Crystal record: FrLiPo (P4/nmm)

The starting structure is a guess, made by putting other elements into another crystal's structure, with its cell estimated from like compounds, by learned potentials and a fit to DFT's volumes.

HSE06: hybrid DFT (our DFT code), gave the structure
r2SCAN: meta-GGA DFT (our DFT code), relaxed for itself
r2SCAN+SOC: meta-GGA DFT (our DFT code), at the HSE06 geometry
HSE12s+SOC: hybrid DFT (our DFT code), at the HSE06 geometry

Computing times, on virtual CPUs of a shared AMD EPYC server
Method | k-points | One run
HSE06 (our DFT code) | 5×5×3 | 62 s on 4 CPUs
HSE06 (VASP) | 3×3×2 | not given
r2SCAN (our DFT code) | 5×5×3 | 58 s on 1 CPU
r2SCAN+SOC (our DFT code) | 5×5×3 | 56 s on 2 CPUs
HSE12s+SOC (our DFT code) | 3×3×2 | 4.8 min on 4 CPUs
One run is the wall time to compute the 6-atom cell from scratch, at fixed geometry with those k-points, plus any analysis of its bands, orbitals and charges, which differs between methods. Semilocal runs correct the energies, forces and stresses of HSE06 (VASP) and HSE12s+SOC (our DFT code) for a coarse k-mesh, and a single run's time leaves them out.

Spin-orbit coupling splits the 6p bands of Po by 2 eV or more, so the gaps, masses and densities of states of a method without it are rough. HSE12s is a refit of the screened hybrid HSE06, with more exact exchange of half the range.

The crystal is tetragonal (P4/nmm). Its primitive cell in JSON:
{"lattice_angstrom": [[5.2123, 0.0, 0.0], [0.0, 5.2123, 0.0], [0.0, 0.0, 8.6539]], "species": ["Li", "Li", "Po", "Po", "Fr", "Fr"], "fractional": [[0.0, 0.0, 0.0], [0.5, 0.5, 0.0], [0.5, 0.0, 0.8294], [0.0, 0.5, 0.1706], [0.5, 0.0, 0.3365], [0.0, 0.5, 0.6635]]}

Property | HSE06 | r2SCAN | r2SCAN+SOC | HSE12s+SOC
Band gap (eV) | 1.83 | 1.69 | 1.01 | 1.04
Formation energy (eV/atom) | −1.017 | −1.073 | n/a | n/a
Volume per atom (Å³) | 39.18 | 39.50 | n/a | n/a
Harmonic-mean electron mass (m_e) | n/a | 0.167 | 0.142 | 0.134
Harmonic-mean hole mass (m_e) | n/a | 0.67 | 0.47 | 0.44

In HSE06 the gap is indirect; the valence edge is mainly Po p; the conduction edge is mainly Po s and Fr s.

At 0 K, PBEsol in our DFT code finds no imaginary vibration at the zone centre.